Relaxed structures from a DFT study of Mo on S's site beside a vacancy of S across the layer in free-standing monolayer 2H-MoS2

They can include metastable forms and reference structures, such as a clean host or a free molecule. Learned potentials proposed many of the starting structures, and made any amorphous part.

A slab (Mo37S70, charge +1, net moment 1 μB), relaxed in rev-vdW-DF2:
107
Lattice="19.0201 0 0 -9.5101 16.4719 0 0 0 19" pbc="T T F"
S 1.547 4.656 7.85
S 7.835 15.55 7.849
S 3.134 1.828 7.934
S 4.77 4.575 7.926
S 6.355 7.32 7.927
S 9.539 7.304 7.949
S 3.17 7.351 7.917
S 1.563 10.084 7.946
S 4.744 10.072 7.926
S 7.933 10.054 7.927
S 3.143 12.822 7.946
S 6.313 12.796 7.917
S 9.518 12.799 7.926
S -7.941 15.589 7.934
S 6.327 1.844 7.974
S 9.523 1.836 7.981
S 12.73 1.836 7.985
S 15.992 1.82 8.009
S -1.506 4.456 8.009
S 14.318 4.545 7.993
S 7.95 4.567 7.954
S 11.133 4.562 7.974
S -3.15 7.275 7.985
S -0.018 7.334 7.958
S 12.711 7.295 7.974
S 11.115 10.049 7.954
S -4.753 10.052 7.98
S -1.606 10.072 7.975
S -6.359 12.816 7.974
S -3.2 12.826 7.988
S -0.03 12.829 7.973
S -4.791 15.578 7.999
S -1.612 15.575 7.988
S 1.57 15.572 7.975
S 4.735 15.566 7.959
Mo 1.586 2.866 9.431
Mo 9.406 16.411 9.43
Mo 9.498 0.01 9.549
Mo 12.681 0.001 9.541
Mo 11.124 2.742 9.548
Mo 4.725 2.771 9.519
Mo 7.925 2.753 9.539
Mo 0.026 5.493 9.522
Mo 3.177 5.515 9.468
Mo 6.351 5.496 9.502
Mo 9.532 5.483 9.527
Mo 12.716 5.47 9.549
Mo -4.737 8.213 9.548
Mo -1.586 8.235 9.541
Mo 1.586 8.249 9.506
Mo 4.761 8.242 9.491
Mo 7.938 8.229 9.5
Mo 11.112 8.221 9.527
Mo -3.185 10.986 9.549
Mo -0.014 10.99 9.533
Mo 3.162 10.986 9.506
Mo 6.337 10.973 9.491
Mo 9.511 10.969 9.501
Mo 12.673 10.978 9.539
Mo 1.57 13.734 9.533
Mo 4.745 13.719 9.507
Mo 7.908 13.708 9.468
Mo 11.057 13.74 9.519
Mo 6.351 16.449 9.523
Mo 3.113 0.033 9.55
Mo 6.308 0.024 9.555
Mo -1.411 2.643 9.624
Mo 14.337 2.723 9.559
Mo -3.114 5.439 9.559
Mo -4.792 13.742 9.555
Mo -1.611 13.741 9.551
S 9.516 1.842 11.111
S 12.719 1.824 11.116
S 15.965 1.787 11.141
S 3.058 1.874 11.129
S 6.31 1.867 11.105
S -1.489 4.497 11.141
S 14.31 4.549 11.121
S 1.606 4.591 11.061
S 4.751 4.611 11.06
S 7.929 4.591 11.09
S 11.114 4.572 11.11
S -3.145 7.29 11.116
S 0.017 7.333 11.089
S 3.181 7.328 11.058
S 6.345 7.328 11.064
S 9.515 7.318 11.086
S 12.693 7.306 11.11
S -4.763 10.055 11.111
S -1.59 10.07 11.108
S 1.587 10.072 11.083
S 4.757 10.065 11.063
S 7.922 10.059 11.064
S 11.084 10.056 11.09
S -6.387 12.82 11.105
S -3.198 12.822 11.118
S -0.013 12.819 11.105
S 3.166 12.807 11.084
S 6.34 12.798 11.058
S 9.477 12.797 11.06
S 4.753 15.536 11.089
S 7.923 15.531 11.061
S -8.018 15.633 11.129
S -4.799 15.582 11.114
S -1.608 15.575 11.118
S 1.578 15.559 11.109
Mo 0.484 1.548 11.151

A slab (Mo37S70), relaxed in rev-vdW-DF2:
107
Lattice="19.0201 0 0 -9.5101 16.4719 0 0 0 19" pbc="T T F"
S 1.552 4.683 7.845
S 7.813 15.531 7.844
S 4.769 4.577 7.939
S 6.356 7.321 7.931
S 3.169 7.364 7.922
S 4.738 10.075 7.928
S 7.933 10.054 7.931
S 6.301 12.791 7.921
S 9.516 12.8 7.939
S 3.119 1.839 7.984
S 6.323 1.843 7.991
S 9.525 1.834 7.992
S 12.738 1.83 7.998
S 16.012 1.803 8.034
S -1.481 4.448 8.035
S 14.337 4.534 8.007
S 7.954 4.564 7.962
S 11.144 4.556 7.984
S -3.141 7.27 7.998
S -0.016 7.343 7.966
S 9.545 7.301 7.955
S 12.721 7.289 7.984
S 11.119 10.048 7.962
S -4.751 10.052 7.992
S -1.609 10.076 7.986
S 1.556 10.092 7.951
S -6.361 12.821 7.991
S -3.207 12.831 8.004
S -0.039 12.833 7.983
S 3.132 12.823 7.951
S -7.959 15.599 7.985
S -4.802 15.585 8.024
S -1.62 15.579 8.004
S 1.564 15.572 7.986
S 4.726 15.559 7.966
Mo 4.731 2.781 9.54
Mo 7.927 2.753 9.55
Mo 1.583 2.927 9.477
Mo 0.05 5.518 9.54
Mo 3.18 5.537 9.476
Mo 6.355 5.5 9.507
Mo 9.538 5.481 9.533
Mo 4.761 8.25 9.493
Mo 7.94 8.228 9.503
Mo 11.118 8.217 9.533
Mo 1.585 8.262 9.514
Mo -0.018 10.997 9.542
Mo 3.155 10.989 9.511
Mo 6.331 10.969 9.493
Mo 9.509 10.965 9.507
Mo 12.674 10.977 9.55
Mo 1.562 13.734 9.542
Mo 4.731 13.712 9.514
Mo 7.888 13.695 9.476
Mo 11.052 13.732 9.54
Mo 6.339 16.414 9.54
Mo 9.347 16.384 9.477
Mo 3.119 0.031 9.591
Mo 6.305 0.025 9.575
Mo 9.495 0.01 9.561
Mo 11.13 2.737 9.557
Mo 14.347 2.711 9.572
Mo -3.099 5.436 9.572
Mo 12.728 5.463 9.558
Mo -4.731 8.21 9.557
Mo -1.581 8.241 9.552
Mo -3.186 10.989 9.561
Mo -4.795 13.745 9.575
Mo -1.616 13.744 9.565
Mo 3.167 16.466 9.552
Mo -1.398 2.636 9.652
Mo 0.518 1.53 11.117
S 9.519 1.843 11.121
S 12.725 1.818 11.126
S 3.074 1.892 11.142
S 6.315 1.873 11.122
S 14.325 4.541 11.13
S 1.622 4.642 11.094
S 4.756 4.628 11.07
S 7.933 4.594 11.096
S 11.122 4.569 11.116
S -3.137 7.288 11.126
S 3.185 7.347 11.065
S 6.347 7.333 11.066
S 9.518 7.317 11.089
S 12.699 7.301 11.116
S 0.022 7.352 11.106
S -4.762 10.053 11.121
S -1.591 10.075 11.119
S 1.585 10.08 11.092
S 4.752 10.068 11.067
S 7.918 10.055 11.066
S 11.083 10.051 11.096
S -6.39 12.813 11.121
S -3.199 12.821 11.133
S -0.017 12.821 11.117
S 3.157 12.804 11.092
S 6.324 12.785 11.065
S 9.465 12.786 11.069
S 4.738 15.521 11.106
S 7.884 15.491 11.094
S -8.028 15.612 11.141
S -4.794 15.58 11.144
S -1.608 15.577 11.133
S 1.573 15.556 11.119
S 15.972 1.768 11.156
S -1.47 4.499 11.156

A slab (Mo37S70, charge -1, net moment 1 μB), relaxed in r2SCAN+rVV10:
107
Lattice="19.0338 0 0 -9.5169 16.4837 0 0 0 19" pbc="T T F"
S 15.94 1.792 7.837
S -1.512 4.519 7.844
S 1.554 4.588 7.809
S 6.337 12.82 7.85
S 7.896 15.591 7.8
S 3.102 1.841 7.857
S 6.322 1.837 7.873
S 9.519 1.833 7.874
S 12.717 1.829 7.867
S 4.753 4.574 7.86
S 7.936 4.574 7.867
S 11.122 4.571 7.87
S 14.311 4.559 7.866
S -3.156 7.299 7.872
S -0.001 7.336 7.859
S 3.169 7.331 7.852
S 6.347 7.325 7.859
S 9.529 7.321 7.867
S 12.707 7.316 7.872
S -4.76 10.071 7.878
S -1.595 10.075 7.872
S 1.577 10.08 7.863
S 4.754 10.075 7.858
S 7.935 10.075 7.859
S 11.111 10.075 7.869
S -6.364 12.842 7.877
S -3.187 12.827 7.877
S -0.014 12.825 7.871
S 3.159 12.821 7.861
S 9.52 12.833 7.861
S -7.977 15.635 7.859
S -4.774 15.577 7.873
S -1.599 15.574 7.876
S 1.577 15.57 7.869
S 4.742 15.56 7.855
Mo 3.15 0.019 9.422
Mo 6.328 0.007 9.429
Mo 9.511 0.002 9.427
Mo 18.942 0.029 9.397
Mo -1.474 2.669 9.382
Mo 7.923 2.747 9.426
Mo 11.122 2.741 9.424
Mo 14.326 2.73 9.412
Mo 1.533 2.804 9.407
Mo 4.726 2.754 9.421
Mo -3.131 5.453 9.417
Mo 0.024 5.497 9.41
Mo 3.165 5.499 9.402
Mo 6.344 5.494 9.415
Mo 9.528 5.489 9.422
Mo 12.715 5.48 9.423
Mo -4.744 8.228 9.428
Mo -1.582 8.238 9.423
Mo 1.586 8.247 9.414
Mo 4.756 8.243 9.411
Mo 7.935 8.241 9.415
Mo 11.114 8.238 9.423
Mo -6.349 10.999 9.429
Mo -3.177 10.992 9.43
Mo -0.006 10.992 9.424
Mo 3.167 10.991 9.416
Mo 6.342 10.991 9.411
Mo 9.517 10.994 9.416
Mo -4.774 13.749 9.431
Mo -1.597 13.742 9.43
Mo 1.578 13.738 9.423
Mo 4.75 13.732 9.411
Mo 7.92 13.742 9.399
Mo 11.078 13.77 9.423
Mo 3.173 16.48 9.419
Mo 6.346 16.46 9.405
S 3.069 1.848 10.986
S 6.317 1.843 10.979
S 9.521 1.835 10.978
S 12.727 1.829 10.971
S 15.987 1.809 10.966
S -1.5 4.468 10.969
S 1.574 4.561 10.98
S 4.746 4.585 10.963
S 7.931 4.58 10.974
S 11.121 4.572 10.976
S 14.316 4.553 10.968
S -3.15 7.29 10.975
S 0.007 7.327 10.972
S 3.171 7.324 10.965
S 6.344 7.327 10.967
S 9.522 7.324 10.973
S 12.703 7.314 10.978
S -4.76 10.069 10.981
S -1.589 10.071 10.981
S 1.585 10.075 10.974
S 4.757 10.074 10.967
S 7.929 10.076 10.968
S 11.101 10.075 10.976
S -6.372 12.845 10.981
S -3.186 12.826 10.984
S -0.007 12.824 10.981
S 3.168 12.819 10.973
S 6.344 12.824 10.963
S 9.503 12.834 10.963
S -4.781 15.583 10.982
S -1.597 15.576 10.983
S 1.584 15.57 10.978
S 4.755 15.56 10.969
S 7.933 15.591 10.974
S -8.004 15.673 10.985
Mo 0.062 1.785 11.2

A slab (Mo37S70, charge -1, net moment 3 μB), relaxed in rev-vdW-DF2:
107
Lattice="19.0201 0 0 -9.5101 16.4719 0 0 0 19" pbc="T T F"
S 3.111 1.812 7.722
S 15.909 1.812 7.723
S -1.54 4.534 7.725
S 1.539 4.534 7.724
S -7.939 15.618 7.722
S 7.938 15.618 7.723
S 6.321 1.831 7.77
S 9.51 1.83 7.78
S 12.698 1.831 7.77
S 4.742 4.569 7.761
S 7.92 4.572 7.776
S 11.099 4.572 7.776
S 14.278 4.569 7.761
S -3.161 7.304 7.771
S 0 7.318 7.765
S 3.161 7.304 7.771
S 6.334 7.319 7.776
S 9.51 7.321 7.778
S 12.686 7.319 7.776
S -4.755 10.066 7.781
S -1.585 10.064 7.781
S 1.584 10.064 7.781
S 4.754 10.066 7.78
S 7.923 10.072 7.775
S 11.096 10.072 7.775
S -6.35 12.828 7.769
S -3.172 12.812 7.78
S 0 12.811 7.784
S 3.171 12.812 7.78
S 6.349 12.828 7.769
S 9.51 12.826 7.76
S -4.757 15.558 7.762
S -1.587 15.557 7.78
S 1.586 15.557 7.78
S 4.757 15.558 7.763
Mo 3.144 0.015 9.31
Mo 6.327 0.003 9.337
Mo 9.51 0 9.347
Mo 12.692 0.003 9.337
Mo 15.876 0.015 9.311
Mo 0 0.113 9.267
Mo -1.489 2.69 9.269
Mo 1.489 2.69 9.268
Mo 4.714 2.741 9.319
Mo 7.913 2.742 9.342
Mo 11.107 2.742 9.342
Mo 14.305 2.741 9.319
Mo -3.147 5.457 9.32
Mo 0 5.46 9.312
Mo 3.146 5.457 9.32
Mo 6.328 5.484 9.338
Mo 9.51 5.487 9.343
Mo 12.692 5.484 9.338
Mo -4.746 8.227 9.343
Mo -1.582 8.223 9.339
Mo 1.581 8.224 9.339
Mo 4.746 8.227 9.342
Mo 7.922 8.238 9.343
Mo 11.098 8.238 9.343
Mo -6.343 10.994 9.341
Mo -3.171 10.981 9.347
Mo 0 10.978 9.349
Mo 3.17 10.981 9.347
Mo 6.343 10.994 9.341
Mo 9.51 10.996 9.336
Mo -4.764 13.736 9.337
Mo -1.588 13.728 9.349
Mo 1.587 13.728 9.349
Mo 4.764 13.736 9.337
Mo -7.942 13.765 9.318
Mo 7.942 13.765 9.318
S 3.023 1.837 10.879
S 6.3 1.836 10.898
S 9.51 1.833 10.909
S 12.719 1.836 10.899
S 15.996 1.838 10.879
S -1.518 4.443 10.881
S 1.517 4.443 10.88
S 4.726 4.558 10.892
S 7.915 4.572 10.907
S 11.104 4.572 10.907
S 14.293 4.558 10.893
S -3.156 7.284 10.9
S 0 7.288 10.895
S 3.155 7.284 10.9
S 6.332 7.315 10.907
S 9.51 7.321 10.908
S 12.687 7.315 10.907
S -4.758 10.065 10.909
S -1.587 10.055 10.911
S 1.586 10.055 10.911
S 4.757 10.065 10.909
S 7.927 10.077 10.906
S 11.093 10.077 10.906
S -6.366 12.843 10.898
S -3.181 12.816 10.91
S 0 12.812 10.916
S 3.18 12.817 10.91
S 6.365 12.843 10.898
S 9.51 12.846 10.89
S -4.784 15.573 10.893
S -1.595 15.563 10.91
S 1.594 15.563 10.91
S 4.783 15.573 10.893
S -8.006 15.681 10.878
S 8.006 15.681 10.878
Mo 0.003 1.832 11.278
